Relaxed surfaces of Sc3Ni (Pnma)

Miller indices refer to the conventional cell with roughly a = 6.3 Å, b = 8.8 Å, c = 5.8 Å. A slab's termination, or an adsorbate's site, needn't be the most stable one. Unless it was free, the lattice is the bulk crystal's, which may come from another functional.

A (100) slab (8 Ni and 24 Sc atoms), relaxed in r2SCAN:
32
Lattice="5.8989 0 0 0 8.8611 0 0 0 26.6162" pbc="T T F"
Sc 0.615 0.167 7.69
Sc 0.615 4.264 7.69
Sc 2.919 6.646 8.372
Sc 3.709 2.215 8.558
Ni 0.332 2.215 9.115
Ni 0.662 6.646 9.206
Sc 4.79 4.959 10.06
Sc 4.79 8.333 10.06
Sc 1.807 0.408 10.462
Sc 1.807 4.023 10.462
Ni 2.983 6.646 10.972
Sc 5.099 2.215 11.492
Sc 0.658 6.646 12.083
Ni 2.587 2.215 12.187
Sc 3.895 5.026 13.009
Sc 3.895 8.266 13.009
Sc 0.946 0.595 13.607
Sc 0.946 3.835 13.607
Ni 5.536 6.646 14.429
Sc 3.607 2.215 14.534
Sc 2.15 6.646 15.124
Ni 0.034 2.215 15.644
Sc 4.757 4.838 16.154
Sc 4.757 8.454 16.154
Sc 1.84 0.528 16.556
Sc 1.84 3.902 16.556
Ni 3.611 2.215 17.41
Ni 3.281 6.646 17.501
Sc 0.76 6.646 18.058
Sc 5.868 2.215 18.244
Sc 3.565 4.597 18.927
Sc 3.565 8.695 18.927

A (210) slab (16 Ni and 48 Sc atoms), relaxed in r2SCAN with the first 24 atoms held:
64
Lattice="5.8989 0 0 0 18.8018 0 0 0 26.3598" pbc="T T F"
Sc 0.719 0.077 11.153
Sc 2.23 9.478 11.153
Sc 4.058 1.968 11.485
Sc 4.79 11.369 11.485
Sc 1.109 3.274 11.916
Sc 1.84 12.675 11.916
Sc 3.669 5.165 12.247
Sc 5.179 14.566 12.247
Sc 4.79 8.218 12.601
Sc 4.058 17.619 12.601
Ni 0.221 5.429 12.991
Ni 2.729 14.83 12.991
Ni 5.678 0.862 13.369
Ni 3.17 10.263 13.369
Sc 1.84 7.474 13.758
Sc 1.109 16.875 13.758
Sc 2.23 1.126 14.112
Sc 0.719 10.527 14.112
Sc 4.79 3.017 14.444
Sc 4.058 12.418 14.444
Sc 1.84 4.323 14.875
Sc 1.109 13.724 14.875
Sc 5.179 6.214 15.207
Sc 3.669 15.615 15.207
Sc 0.114 8.102 7.745
Sc 2.836 17.503 7.745
Sc 2.287 5.631 7.958
Sc 0.662 15.032 7.958
Sc 5.008 0.864 8.554
Sc 3.84 10.264 8.554
Ni 2.148 8.316 8.801
Ni 0.801 17.717 8.801
Sc 1.985 2.063 9
Sc 0.964 11.464 9
Sc 5.195 4.196 9.365
Sc 3.653 13.596 9.365
Sc 4.054 7.165 9.863
Sc 4.795 16.566 9.863
Ni 2.678 4.335 9.991
Ni 0.271 13.736 9.991
Ni 5.708 9.216 10.063
Ni 3.14 18.617 10.063
Sc 1.16 6.488 10.696
Sc 1.789 15.889 10.696
Sc 4.109 9.203 15.664
Sc 4.739 18.604 15.664
Ni 2.759 6.476 16.297
Ni 0.191 15.877 16.297
Ni 3.22 1.956 16.369
Ni 5.628 11.357 16.369
Sc 1.104 8.527 16.497
Sc 1.845 17.928 16.497
Sc 0.703 2.096 16.994
Sc 2.246 11.496 16.994
Sc 3.914 4.228 17.36
Sc 4.934 13.629 17.36
Ni 5.098 7.376 17.559
Ni 3.751 16.777 17.559
Sc 0.891 5.427 17.805
Sc 2.059 14.828 17.805
Sc 3.611 0.66 18.402
Sc 5.237 10.061 18.402
Sc 3.063 7.59 18.615
Sc 5.785 16.991 18.615

A (301) slab (24 Ni and 72 Sc atoms), relaxed in r2SCAN:
96
Lattice="8.8611 0 0 0 18.7776 0 0 0 25.7809" pbc="T T F"
Sc 4.822 7.78 7.646
Sc 8.47 7.78 7.646
Ni 6.646 2.302 7.679
Sc 0.532 10.904 7.706
Sc 3.899 10.904 7.706
Ni 6.646 12.293 7.734
Sc 6.646 4.832 7.906
Sc 2.215 13.948 7.927
Sc 6.646 15.651 8.165
Sc 4.764 0.208 8.275
Sc 8.528 0.208 8.275
Ni 2.215 9.035 8.265
Sc 0.475 3.401 8.585
Sc 3.956 3.401 8.585
Sc 2.215 6.294 8.582
Ni 2.215 17.962 9.226
Ni 6.646 7.735 9.308
Sc 6.646 10.397 9.419
Sc 5.014 13.193 9.491
Sc 8.278 13.193 9.491
Ni 6.646 17.834 9.511
Sc 0.526 16.197 9.673
Sc 3.904 16.197 9.673
Sc 6.646 2.332 10.011
Sc 2.215 1.292 10.195
Ni 2.215 4.384 10.232
Sc 4.95 5.973 10.229
Sc 8.342 5.973 10.229
Sc 0.602 9.008 10.337
Sc 3.828 9.008 10.337
Sc 2.215 11.728 10.27
Ni 2.215 14.279 10.325
Sc 4.885 0.001 11.362
Sc 8.407 0.001 11.362
Ni 6.646 13.516 11.435
Sc 6.646 16.083 11.38
Ni 6.646 4.472 11.519
Sc 0.44 3.184 11.758
Sc 3.991 3.184 11.758
Sc 2.215 6.515 11.826
Sc 6.646 8.11 11.908
Sc 2.215 17.301 12.105
Ni 2.215 10.086 12.247
Sc 4.999 11.456 12.198
Sc 8.293 11.456 12.198
Sc 0.577 14.501 12.331
Sc 3.853 14.501 12.331
Ni 2.215 1.141 12.619
Ni 6.646 0.218 13.162
Sc 5.008 5.636 13.45
Sc 8.284 5.636 13.45
Ni 6.646 10.051 13.534
Sc 0.568 8.681 13.583
Sc 3.862 8.681 13.583
Sc 6.646 2.836 13.676
Sc 2.215 12.027 13.873
Sc 6.646 13.623 13.955
Sc 4.87 16.953 14.023
Sc 8.421 16.953 14.023
Ni 2.215 6.621 14.346
Ni 2.215 15.665 14.262
Sc 0.454 1.359 14.419
Sc 3.977 1.359 14.419
Sc 2.215 4.054 14.4
Sc 5.033 11.129 15.444
Sc 8.259 11.129 15.444
Ni 6.646 5.858 15.456
Sc 6.646 8.41 15.511
Ni 6.646 15.753 15.549
Sc 6.646 0.068 15.585
Sc 0.519 14.165 15.551
Sc 3.911 14.165 15.551
Sc 2.215 17.805 15.77
Sc 4.957 3.941 16.107
Sc 8.335 3.941 16.107
Ni 2.215 2.303 16.27
Sc 0.583 6.944 16.289
Sc 3.847 6.944 16.289
Sc 2.215 9.741 16.362
Ni 2.215 12.403 16.472
Ni 6.646 2.176 16.555
Sc 6.646 13.843 17.199
Sc 4.905 16.737 17.196
Sc 8.386 16.737 17.196
Sc 0.333 1.152 17.506
Sc 4.098 1.152 17.506
Ni 6.646 11.102 17.516
Sc 2.215 4.487 17.616
Sc 6.646 6.189 17.854
Sc 2.215 15.305 17.875
Ni 2.215 7.844 18.047
Sc 4.962 9.234 18.074
Sc 8.329 9.234 18.074
Sc 0.391 12.357 18.135
Sc 4.039 12.357 18.135
Ni 2.215 17.836 18.102
